Relaxed structures from a DFT study of N on As's site at the As core of the Lomer edge dislocation in GaAs (F-43m)

They can include metastable forms and reference structures, such as a clean host or a free molecule. Learned potentials proposed many of the starting structures, and made any amorphous part.

The defect in the dipole's cell (As279Ga280N, charge -2), relaxed in r2SCAN:
560
Lattice="19.9079 -20.1493 -2.0116 19.9108 20.1493 1.9971 0 0 16.0337" pbc="T T T"
Ga 27.765 -0.621 -0.052
Ga 19.979 -17.983 -0.009
As 22.07 -16.553 -0.01
As 18.123 -16.468 -0.007
Ga 24.433 -12.287 -0.012
Ga 16.543 -12.153 -0.007
Ga 20.45 -12.241 -0.008
Ga 12.629 -11.995 -0.005
As 26.506 -10.895 -0.015
As 18.529 -10.76 -0.008
As 22.458 -10.808 -0.009
As 10.615 -10.685 -0.004
As 14.635 -10.688 -0.006
Ga 8.632 -6.68 -0.003
Ga 12.595 -6.681 -0.005
Ga 16.492 -6.57 -0.007
Ga 20.357 -6.481 -0.009
Ga 24.357 -6.481 -0.015
Ga 28.416 -6.43 -0.029
Ga 32.585 -6.358 0.023
As 10.614 -5.366 -0.004
As 6.728 -5.227 -0.003
As 14.499 -5.228 -0.005
As 18.346 -5.04 -0.007
As 22.301 -5.03 -0.01
As 26.321 -4.989 -0.017
As 30.461 -4.912 -0.049
Ga 9.404 -1.24 -0.005
Ga 11.837 -1.24 -0.005
Ga 5.569 -0.819 -0.003
Ga 15.675 -0.819 -0.007
Ga 1.568 -0.73 -0.002
Ga 19.682 -0.736 -0.01
Ga 23.709 -0.692 -0.017
Ga 37.37 -0.658 -0.006
As 34.646 -4.853 0.064
Ga 33.413 -0.752 0.333
As 19.599 -19.379 1.999
Ga 18.318 -15.075 2.002
Ga 22.271 -15.135 1.996
As 20.348 -13.655 1.999
As 24.355 -13.735 1.995
As 16.476 -13.527 1.999
Ga 18.525 -9.368 1.997
Ga 22.453 -9.367 1.996
Ga 26.487 -9.415 1.993
Ga 30.518 -9.4 1.993
Ga 10.614 -9.343 2.001
Ga 14.622 -9.343 1.999
As 8.606 -8.023 2.002
As 12.621 -8.024 1.999
As 16.572 -7.939 1.999
As 20.463 -7.904 1.997
As 24.456 -7.934 1.995
As 28.481 -7.901 1.994
Ga 10.618 -4.033 2
Ga 6.853 -3.866 2.001
Ga 14.385 -3.867 2
Ga 29.806 -3.792 1.995
Ga 18.147 -3.627 1.998
Ga 22.09 -3.602 1.996
Ga 26.092 -3.552 1.996
Ga 34.752 -3.173 1.992
As 8.798 -2.514 2
As 12.441 -2.515 2
As 5.138 -2.211 2.002
As 16.102 -2.212 1.998
As 20.025 -2.143 1.997
As 23.994 -2.109 1.998
As 37.08 -2.074 1.989
As 28.044 -2.023 1.994
N 33.531 -1.684 1.992
Ga 8.198 1.915 2.001
Ga 13.051 1.915 1.999
Ga 4.077 2.108 2.003
Ga 17.175 2.107 1.997
Ga 21.187 2.155 1.998
Ga 25.103 2.217 1.995
Ga 36.003 2.239 1.99
Ga 28.801 2.646 1.997
Ga 32.272 2.648 1.99
As 10.625 3.113 2
As 6.26 3.475 2.001
As 14.99 3.475 1.998
As 19.092 3.593 1.999
As 23.051 3.661 1.996
As 26.779 3.914 1.996
As 34.296 3.915 1.991
As 30.535 4.247 1.993
Ga 8.605 7.721 2
Ga 12.637 7.728 2
Ga 16.706 7.875 1.999
Ga 20.685 7.922 1.997
Ga 24.596 8.003 1.996
Ga 28.515 8.151 1.994
As 10.617 9.246 2
As 14.632 9.272 1.999
As 18.674 9.362 1.999
As 22.61 9.398 1.997
As 26.509 9.46 1.995
Ga 24.642 13.583 1.994
Ga 20.763 13.684 1.997
Ga 16.711 13.764 2.035
As 18.823 15.143 2.003
As 22.787 15.114 1.997
Ga 33.414 -0.747 3.649
As 34.645 -4.853 3.917
As 31.825 1.211 3.932
Ga 19.972 -17.989 4.005
As 22.063 -16.556 4.001
As 18.104 -16.488 4.002
Ga 24.433 -12.287 4.001
Ga 16.542 -12.152 4.003
Ga 20.45 -12.241 4.004
Ga 12.629 -11.997 4.003
As 26.506 -10.895 4.001
As 18.528 -10.76 4.003
As 22.458 -10.807 4.003
As 10.615 -10.686 4.005
As 14.633 -10.689 4.004
Ga 8.632 -6.681 4.007
Ga 12.595 -6.682 4.005
Ga 16.492 -6.571 4.004
Ga 20.357 -6.481 4.003
Ga 24.358 -6.48 4.004
Ga 28.416 -6.431 4.017
Ga 32.585 -6.358 3.962
As 10.614 -5.366 4.005
As 6.728 -5.227 4.006
As 14.499 -5.229 4.004
As 18.345 -5.04 4.003
As 22.301 -5.03 4.001
As 26.323 -4.99 4.009
As 30.46 -4.914 4.037
Ga 9.404 -1.239 4.005
Ga 11.837 -1.239 4.005
Ga 5.569 -0.819 4.007
Ga 15.675 -0.819 4.003
Ga 1.568 -0.729 4.009
Ga 19.681 -0.735 4.003
Ga 23.709 -0.692 4.012
Ga 37.371 -0.658 3.984
Ga 27.764 -0.619 4.04
As 7.764 0.534 4.006
As 13.48 0.533 4.004
As 3.703 0.706 4.008
As 17.546 0.702 4.002
As 21.573 0.754 4.004
As 25.589 0.835 4
As 35.495 0.867 3.974
As 29.313 1.285 3.974
Ga 10.624 4.64 4.005
Ga 6.415 4.916 4.007
Ga 14.83 4.919 4.003
Ga 18.879 5.017 4.004
Ga 22.831 5.071 4.001
Ga 26.681 5.288 3.999
Ga 34.374 5.284 3.992
Ga 30.532 5.546 3.994
As 8.59 6.218 4.006
As 12.654 6.221 4.004
As 16.793 6.421 4.004
As 20.798 6.5 4
As 24.668 6.625 4
As 28.523 6.816 3.999
As 32.536 6.82 3.996
Ga 14.641 10.76 4.005
Ga 18.668 10.812 4.002
Ga 22.607 10.793 4.001
Ga 26.516 10.807 4
As 24.566 12.213 4
As 12.632 12.264 4.005
As 16.659 12.253 4.002
As 20.668 12.258 4.001
Ga 23 16.527 4.001
Ga 19.052 16.575 4.002
As 21.13 18.016 4.001
As 32.857 -1.971 5.841
As 19.564 -19.396 6.003
Ga 18.309 -15.085 6.007
Ga 22.266 -15.137 6.006
As 20.341 -13.661 6.007
As 24.352 -13.738 6.005
As 16.47 -13.534 6.003
Ga 18.525 -9.368 6.008
Ga 22.454 -9.367 6.008
Ga 26.49 -9.409 6.007
Ga 30.533 -9.389 5.996
Ga 10.614 -9.346 6.01
Ga 14.621 -9.346 6.01
As 8.607 -8.025 6.011
As 12.62 -8.025 6.009
As 16.571 -7.941 6.009
As 20.464 -7.905 6.008
As 24.459 -7.934 6.01
As 28.492 -7.901 6.021
Ga 10.617 -4.031 6.009
Ga 6.847 -3.864 6.01
Ga 14.387 -3.865 6.008
Ga 18.157 -3.624 6.007
Ga 22.121 -3.595 6.006
Ga 26.211 -3.518 6.01
Ga 34.803 -3.501 5.984
Ga 30.544 -3.315 5.994
As 8.794 -2.513 6.009
As 12.441 -2.515 6.01
As 5.127 -2.211 6.01
As 16.108 -2.213 6.008
As 20.04 -2.143 6.006
As 24.045 -2.119 6.01
As 36.994 -2.098 5.982
As 28.2 -2.018 6.013
Ga 8.195 1.914 6.011
Ga 13.05 1.915 6.008
Ga 4.071 2.107 6.014
Ga 17.175 2.107 6.006
Ga 21.187 2.155 6.01
Ga 25.102 2.214 6.007
Ga 35.967 2.217 5.99
Ga 28.807 2.632 5.979
Ga 32.286 2.579 5.95
As 10.623 3.112 6.01
As 6.256 3.474 6.011
As 14.99 3.475 6.008
As 19.092 3.593 6.009
As 23.052 3.661 6.005
As 26.785 3.905 5.996
As 34.279 3.902 5.989
As 30.561 4.21 5.973
Ga 8.604 7.721 6.011
Ga 12.637 7.728 6.008
Ga 16.706 7.876 6.009
Ga 20.685 7.922 6.005
Ga 24.596 8.002 6.005
Ga 28.514 8.15 6.003
As 10.617 9.246 6.01
As 14.631 9.273 6.011
As 18.674 9.362 6.004
As 22.61 9.397 6.005
As 26.508 9.459 6.004
Ga 24.644 13.582 6.006
Ga 20.764 13.683 6.006
Ga 16.712 13.764 5.971
As 18.823 15.143 6.001
As 22.789 15.113 6.005
Ga 33.27 -0.643 7.932
Ga 19.955 -17.999 8.008
As 22.052 -16.562 8.007
As 18.091 -16.493 8.009
Ga 24.435 -12.285 8.008
Ga 16.537 -12.161 8.01
Ga 20.447 -12.244 8.01
Ga 12.625 -12.008 8.012
As 26.51 -10.892 8.01
As 18.524 -10.765 8.01
As 22.457 -10.81 8.011
As 10.615 -10.692 8.013
As 14.629 -10.696 8.012
Ga 8.633 -6.68 8.014
Ga 12.597 -6.68 8.012
Ga 16.497 -6.569 8.011
Ga 20.368 -6.477 8.01
Ga 24.384 -6.466 8.009
Ga 28.489 -6.375 8.01
Ga 32.567 -6.369 8.004
As 10.615 -5.365 8.013
As 6.729 -5.226 8.014
As 14.502 -5.228 8.012
As 18.353 -5.039 8.011
As 22.317 -5.028 8.009
As 26.36 -4.979 8.01
As 34.68 -4.955 7.996
As 30.529 -4.855 7.994
Ga 9.401 -1.238 8.013
Ga 11.835 -1.238 8.014
Ga 5.558 -0.819 8.015
Ga 15.677 -0.818 8.012
Ga 1.547 -0.734 8.016
Ga 19.687 -0.735 8.011
Ga 23.725 -0.694 8.014
Ga 37.323 -0.693 7.993
Ga 27.783 -0.628 8.014
As 7.758 0.533 8.014
As 13.481 0.533 8.013
As 3.689 0.702 8.017
As 17.549 0.703 8.01
As 21.58 0.751 8.013
As 25.6 0.837 8.01
As 35.453 0.843 7.993
As 29.285 1.318 8.002
As 31.774 1.307 7.994
Ga 10.624 4.64 8.014
Ga 6.413 4.916 8.016
Ga 14.83 4.92 8.012
Ga 18.879 5.018 8.013
Ga 22.831 5.072 8.009
Ga 26.685 5.281 8.002
Ga 34.367 5.275 7.995
Ga 30.541 5.518 7.984
As 8.59 6.218 8.015
As 12.653 6.223 8.013
As 16.793 6.421 8.013
As 20.799 6.5 8.008
As 24.672 6.621 8.006
As 28.534 6.799 7.997
As 32.532 6.812 8
Ga 14.635 10.778 8.006
Ga 18.659 10.823 7.998
Ga 22.607 10.791 8.01
Ga 26.518 10.802 8.012
As 24.568 12.209 8.01
As 12.632 12.297 7.999
As 16.652 12.276 7.984
As 20.668 12.258 8.01
Ga 22.983 16.529 8.008
Ga 19.007 16.575 8.007
As 21.103 18.013 8.007
As 19.563 -19.396 10.013
Ga 18.309 -15.086 10.013
Ga 22.266 -15.137 10.009
As 20.341 -13.662 10.013
As 24.353 -13.738 10.01
As 16.47 -13.535 10.017
Ga 18.527 -9.367 10.012
Ga 22.461 -9.361 10.012
Ga 26.507 -9.395 10.01
Ga 30.532 -9.389 10.01
Ga 10.614 -9.345 10.016
Ga 14.622 -9.345 10.013
As 8.608 -8.025 10.017
As 12.621 -8.025 10.015
As 16.573 -7.941 10.014
As 20.467 -7.904 10.013
As 24.468 -7.928 10.011
As 28.508 -7.88 10.011
Ga 10.617 -4.031 10.017
Ga 6.845 -3.864 10.018
Ga 14.388 -3.865 10.016
Ga 18.162 -3.624 10.014
Ga 22.131 -3.594 10.012
Ga 26.231 -3.515 10.013
Ga 34.812 -3.503 10.007
Ga 30.547 -3.367 10.011
As 8.793 -2.513 10.017
As 12.441 -2.514 10.017
As 5.124 -2.212 10.019
As 16.11 -2.213 10.015
As 20.046 -2.144 10.013
As 24.058 -2.119 10.015
As 36.989 -2.106 10.006
As 28.223 -2.019 10.011
As 32.833 -1.996 10.009
Ga 8.192 1.914 10.019
Ga 13.05 1.917 10.017
Ga 4.064 2.105 10.021
Ga 17.174 2.108 10.014
Ga 21.186 2.155 10.015
Ga 25.099 2.217 10.012
Ga 35.951 2.207 10.007
Ga 32.267 2.64 10.006
Ga 28.795 2.652 10.013
As 10.623 3.113 10.018
As 6.252 3.473 10.019
As 14.989 3.477 10.016
As 19.092 3.594 10.017
As 23.048 3.664 10.014
As 26.773 3.916 10.013
As 34.282 3.913 10.008
As 30.535 4.245 10.01
Ga 8.61 7.726 10.016
Ga 12.638 7.734 10.015
Ga 16.705 7.881 10.014
Ga 20.683 7.926 10.009
Ga 24.6 7.997 10.013
Ga 28.525 8.129 10.011
As 10.622 9.254 10.016
As 14.632 9.282 10.012
As 18.672 9.37 10.006
As 22.613 9.395 10.013
As 26.519 9.446 10.012
Ga 24.644 13.584 10.012
Ga 16.746 13.708 10.01
Ga 20.766 13.685 10.013
As 18.82 15.137 10.011
As 22.788 15.114 10.012
Ga 19.971 -17.99 12.011
As 22.062 -16.557 12.012
As 18.102 -16.489 12.018
Ga 24.436 -12.285 12.013
Ga 16.542 -12.153 12.017
Ga 20.45 -12.241 12.014
Ga 12.629 -11.997 12.021
As 26.511 -10.892 12.009
As 18.529 -10.76 12.016
As 22.46 -10.808 12.013
As 10.615 -10.686 12.021
As 14.634 -10.689 12.018
Ga 8.633 -6.681 12.021
Ga 12.597 -6.681 12.019
Ga 16.496 -6.57 12.018
Ga 20.368 -6.478 12.016
Ga 24.384 -6.466 12.014
Ga 28.489 -6.375 12.011
Ga 32.568 -6.37 12.016
As 10.615 -5.366 12.021
As 6.729 -5.227 12.022
As 14.502 -5.229 12.019
As 18.353 -5.04 12.018
As 22.317 -5.029 12.015
As 26.36 -4.979 12.016
As 34.681 -4.955 12.017
As 30.529 -4.856 12.027
Ga 9.401 -1.239 12.021
Ga 11.835 -1.238 12.021
Ga 5.558 -0.82 12.023
Ga 15.677 -0.819 12.019
Ga 1.546 -0.734 12.025
Ga 19.687 -0.736 12.016
Ga 23.725 -0.694 12.016
Ga 37.323 -0.694 12.018
Ga 27.784 -0.627 12.007
As 7.757 0.532 12.022
As 13.481 0.532 12.02
As 3.688 0.702 12.024
As 17.549 0.702 12.017
As 21.58 0.751 12.018
As 25.6 0.837 12.013
As 35.453 0.843 12.021
As 29.285 1.319 12.024
As 31.773 1.307 12.019
Ga 10.625 4.643 12.021
Ga 6.415 4.917 12.022
Ga 14.83 4.924 12.019
Ga 18.878 5.021 12.02
Ga 22.827 5.076 12.017
Ga 26.684 5.281 12.023
Ga 34.367 5.274 12.02
Ga 30.54 5.518 12.035
As 8.592 6.222 12.021
As 12.655 6.228 12.021
As 16.792 6.427 12.021
As 20.794 6.507 12.017
As 24.671 6.621 12.02
As 28.534 6.799 12.024
As 32.532 6.812 12.018
Ga 14.639 10.767 12.022
Ga 18.672 10.807 12.018
Ga 22.608 10.793 12.017
Ga 26.519 10.802 12.012
As 16.668 12.245 12.019
As 24.57 12.21 12.014
As 12.637 12.278 12.022
As 20.669 12.258 12.018
Ga 22.98 16.528 12.017
Ga 19.005 16.566 12.019
As 21.097 18.009 12.017
Ga 33.271 -0.642 12.085
As 19.599 -19.38 14.018
Ga 18.318 -15.075 14.017
Ga 22.27 -15.135 14.017
As 20.348 -13.655 14.019
As 24.355 -13.737 14.016
As 16.476 -13.527 14.02
Ga 18.527 -9.367 14.021
Ga 22.454 -9.367 14.018
Ga 26.491 -9.41 14.013
Ga 30.533 -9.39 14.024
Ga 10.614 -9.343 14.025
Ga 14.623 -9.343 14.023
As 8.607 -8.023 14.026
As 12.621 -8.024 14.024
As 16.573 -7.94 14.022
As 20.465 -7.904 14.02
As 24.459 -7.934 14.014
As 28.492 -7.901 14
Ga 10.617 -4.032 14.025
Ga 6.846 -3.865 14.026
Ga 14.387 -3.866 14.023
Ga 18.157 -3.625 14.022
Ga 22.121 -3.596 14.018
Ga 26.211 -3.518 14.015
Ga 34.803 -3.502 14.03
Ga 30.543 -3.316 14.026
As 8.794 -2.514 14.025
As 12.441 -2.516 14.024
As 5.126 -2.212 14.028
As 16.108 -2.213 14.023
As 20.04 -2.143 14.02
As 24.044 -2.119 14.019
As 36.994 -2.099 14.03
As 28.201 -2.019 14.007
Ga 8.195 1.914 14.025
Ga 13.051 1.916 14.023
Ga 4.071 2.106 14.026
Ga 17.175 2.108 14.021
Ga 21.186 2.156 14.02
Ga 25.101 2.215 14.017
Ga 35.967 2.216 14.025
Ga 28.808 2.633 14.047
As 10.624 3.114 14.024
As 6.256 3.474 14.025
As 14.99 3.477 14.023
As 19.092 3.594 14.023
As 23.051 3.663 14.019
As 26.785 3.905 14.03
As 34.279 3.902 14.026
As 30.561 4.211 14.047
Ga 8.61 7.726 14.027
Ga 12.638 7.733 14.027
Ga 16.705 7.881 14.028
Ga 20.681 7.927 14.025
Ga 24.595 8.002 14.021
Ga 28.514 8.15 14.018
As 10.622 9.254 14.027
As 14.632 9.281 14.031
As 18.671 9.37 14.031
As 22.609 9.398 14.022
As 26.508 9.459 14.019
Ga 24.645 13.582 14.018
Ga 16.747 13.707 14.029
Ga 20.766 13.685 14.022
As 18.82 15.137 14.026
As 22.789 15.113 14.021
Ga 32.285 2.58 14.061
As 32.855 -1.973 14.174
As 7.764 0.534 16.03
As 13.481 0.533 16.028
As 3.703 0.705 16.032
As 17.547 0.702 16.025
As 21.573 0.754 16.026
As 25.59 0.835 16.023
As 35.493 0.866 16.041
Ga 10.625 4.64 16.029
Ga 6.415 4.916 16.03
Ga 14.83 4.92 16.028
Ga 18.879 5.018 16.028
Ga 22.831 5.072 16.024
Ga 26.681 5.288 16.026
Ga 34.374 5.284 16.024
Ga 30.532 5.546 16.026
As 8.591 6.218 16.029
As 12.654 6.223 16.029
As 16.794 6.421 16.029
As 20.798 6.5 16.026
As 24.668 6.625 16.026
As 28.523 6.816 16.022
As 32.536 6.82 16.023
Ga 14.635 10.778 16.037
Ga 18.658 10.824 16.039
Ga 22.606 10.793 16.026
Ga 26.516 10.807 16.023
As 24.566 12.212 16.024
As 12.632 12.297 16.045
As 20.667 12.259 16.027
Ga 22.983 16.528 16.025
Ga 19.007 16.575 16.031
As 21.103 18.012 16.027
As 31.827 1.211 16.082
As 29.312 1.286 16.053
As 16.651 12.276 16.055
